Relaxed crystal structures

Sr39LaCu15CdO64 (P1), relaxed in r2SCAN+U:
{"group": "P1", "cell": {"a": 13.23, "b": 13.238, "c": 11.315, "alpha": 89.5, "beta": 89.6, "gamma": 120.26}, "sites": [["Cd", "1a", -0.0005, -0.0008, -0.0016], ["La", "1a", 0.1411, 0.1172, 0.2491], ["Cu", "1a", 0.1251, 0.6247, 0.251], ["Cu", "1a", 0.249, 0.2491, 0.4992], ["Cu", "1a", 0.3752, 0.8744, 0.7492], ["Cu", "1a", 0.5, 0.5006, 0.0004], ["Cu", "1a", 0.6247, 0.1254, 0.2502], ["Cu", "1a", 0.7508, 0.751, 0.4987], ["Cu", "1a", 0.8746, 0.3752, 0.7496], ["Cu", "1a", 0.8773, 0.8774, 0.2481], ["Cu", "1a", -0.0002, 0.5005, 0.5001], ["Cu", "1a", 0.1237, 0.1238, 0.7516], ["Cu", "1a", 0.2531, 0.7468, -0.0003], ["Cu", "1a", 0.3788, 0.379, 0.255], ["Cu", "1a", 0.4996, -0.0002, 0.5002], ["Cu", "1a", 0.62, 0.6199, 0.7464], ["Cu", "1a", 0.7468, 0.2529, 0.0005], ["Sr", "1a", -0.0057, 0.2551, 0.2483], ["Sr", "1a", 0.126, 0.874, 0.5004], ["Sr", "1a", 0.2502, 0.4999, 0.7511], ["Sr", "1a", 0.3752, 0.1233, 0.0011], ["Sr", "1a", 0.5002, 0.7501, 0.2498], ["Sr", "1a", 0.6253, 0.3766, 0.5009], ["Sr", "1a", 0.7488, -0.0002, 0.7505], ["Sr", "1a", 0.874, 0.6245, -0.0029], ["Sr", "1a", 0.2636, 0.7365, 0.5001], ["Sr", "1a", 0.3865, 0.3601, 0.7488], ["Sr", "1a", 0.5122, 0.9855, -0.0005], ["Sr", "1a", 0.6402, 0.6143, 0.2498], ["Sr", "1a", 0.7621, 0.2374, 0.5003], ["Sr", "1a", 0.8838, 0.8563, 0.7493], ["Sr", "1a", 0.0136, 0.4883, 0.0003], ["Sr", "1a", 0.985, 0.0115, 0.5039], ["Sr", "1a", 0.1118, 0.6364, 0.7493], ["Sr", "1a", 0.2411, 0.2695, -0.0009], ["Sr", "1a", 0.3626, 0.8881, 0.2504], ["Sr", "1a", 0.4872, 0.5135, 0.4996], ["Sr", "1a", 0.6124, 0.1389, 0.7511], ["Sr", "1a", 0.7334, 0.7614, -0.004], ["Sr", "1a", 0.859, 0.3901, 0.2494], ["Sr", "1a", 0.0859, 0.8287, 0.1359], ["Sr", "1a", 0.2066, 0.4568, 0.3884], ["Sr", "1a", 0.3316, 0.0807, 0.64], ["Sr", "1a", 0.457, 0.7063, 0.8875], ["Sr", "1a", 0.5807, 0.3331, 0.1382], ["Sr", "1a", 0.7076, 0.9582, 0.3871], ["Sr", "1a", 0.8326, 0.5821, 0.6374], ["Sr", "1a", 0.9544, 0.2096, 0.8914], ["Sr", "1a", 0.1687, 0.9122, 0.8611], ["Sr", "1a", 0.2936, 0.5432, 0.1129], ["Sr", "1a", 0.4216, 0.1677, 0.3644], ["Sr", "1a", 0.543, 0.7922, 0.6117], ["Sr", "1a", 0.6663, 0.418, 0.8611], ["Sr", "1a", 0.7897, 0.0447, 0.1093], ["Sr", "1a", 0.9189, 0.669, 0.3615], ["Sr", "1a", 0.0418, 0.2926, 0.6131], ["O", "1a", 0.034, 0.1645, 0.0776], ["O", "1a", 0.1504, 0.7654, 0.3163], ["O", "1a", 0.2734, 0.3879, 0.5653], ["O", "1a", 0.4003, 0.015, 0.8144], ["O", "1a", 0.5253, 0.6409, 0.0659], ["O", "1a", 0.6491, 0.2657, 0.3157], ["O", "1a", 0.7752, 0.8913, 0.5638], ["O", "1a", 0.9001, 0.5159, 0.8146], ["O", "1a", 0.8343, 0.9697, 0.9269], ["O", "1a", 0.9847, 0.6, 0.1855], ["O", "1a", 0.1084, 0.2235, 0.4332], ["O", "1a", 0.2342, 0.849, 0.6836], ["O", "1a", 0.3599, 0.4761, 0.9345], ["O", "1a", 0.4837, 0.0997, 0.1854], ["O", "1a", 0.6102, 0.7256, 0.434], ["O", "1a", 0.7342, 0.3505, 0.6842], ["O", "1a", 0.9657, 0.8304, 0.9372], ["O", "1a", 0.0924, 0.477, 0.2003], ["O", "1a", 0.2163, 0.102, 0.4433], ["O", "1a", 0.3424, 0.7263, 0.6996], ["O", "1a", 0.4658, 0.3519, 0.9513], ["O", "1a", 0.5921, 0.9772, 0.2002], ["O", "1a", 0.7187, 0.6032, 0.4496], ["O", "1a", 0.8419, 0.2271, 0.6995], ["O", "1a", 0.1708, 0.0385, 0.0731], ["O", "1a", 0.2733, 0.6573, 0.3008], ["O", "1a", 0.3954, 0.2796, 0.5506], ["O", "1a", 0.523, 0.9071, 0.7999], ["O", "1a", 0.6476, 0.5331, 0.0505], ["O", "1a", 0.7728, 0.1586, 0.3008], ["O", "1a", 0.9001, 0.7846, 0.5473], ["O", "1a", 0.0227, 0.4077, 0.8002], ["O", "1a", 0.9116, 0.0256, 0.2988], ["O", "1a", 0.0332, 0.6491, 0.55], ["O", "1a", 0.1561, 0.2719, 0.8019], ["O", "1a", 0.2852, 0.8942, 0.0487], ["O", "1a", 0.4098, 0.527, 0.3022], ["O", "1a", 0.532, 0.148, 0.551], ["O", "1a", 0.6534, 0.7671, 0.7957], ["O", "1a", 0.7801, 0.4009, 0.051], ["O", "1a", 0.9766, 0.0919, 0.7009], ["O", "1a", 0.1062, 0.7143, 0.9498], ["O", "1a", 0.2308, 0.3434, 0.2047], ["O", "1a", 0.3507, 0.9668, 0.4506], ["O", "1a", 0.4716, 0.5884, 0.6971], ["O", "1a", 0.5986, 0.2187, 0.9495], ["O", "1a", 0.7293, 0.8444, 0.1991], ["O", "1a", 0.8516, 0.4687, 0.4497], ["O", "1a", 0.8523, 0.7374, 0.1841], ["O", "1a", 0.9741, 0.3601, 0.4357], ["O", "1a", 0.1002, 0.9848, 0.6836], ["O", "1a", 0.2265, 0.6057, 0.9343], ["O", "1a", 0.3499, 0.2367, 0.1933], ["O", "1a", 0.475, 0.8595, 0.4342], ["O", "1a", 0.5958, 0.4792, 0.6813], ["O", "1a", 0.7226, 0.1139, 0.9353], ["O", "1a", 0.2624, 0.1472, 0.8197], ["O", "1a", 0.3939, 0.7733, 0.0665], ["O", "1a", 0.5199, 0.4036, 0.3184], ["O", "1a", 0.6402, 0.0253, 0.5639], ["O", "1a", 0.7597, 0.6453, 0.8112], ["O", "1a", 0.8866, 0.2778, 0.0662], ["O", "1a", 0.0211, 0.9067, 0.3106], ["O", "1a", 0.1404, 0.5247, 0.5656]]}
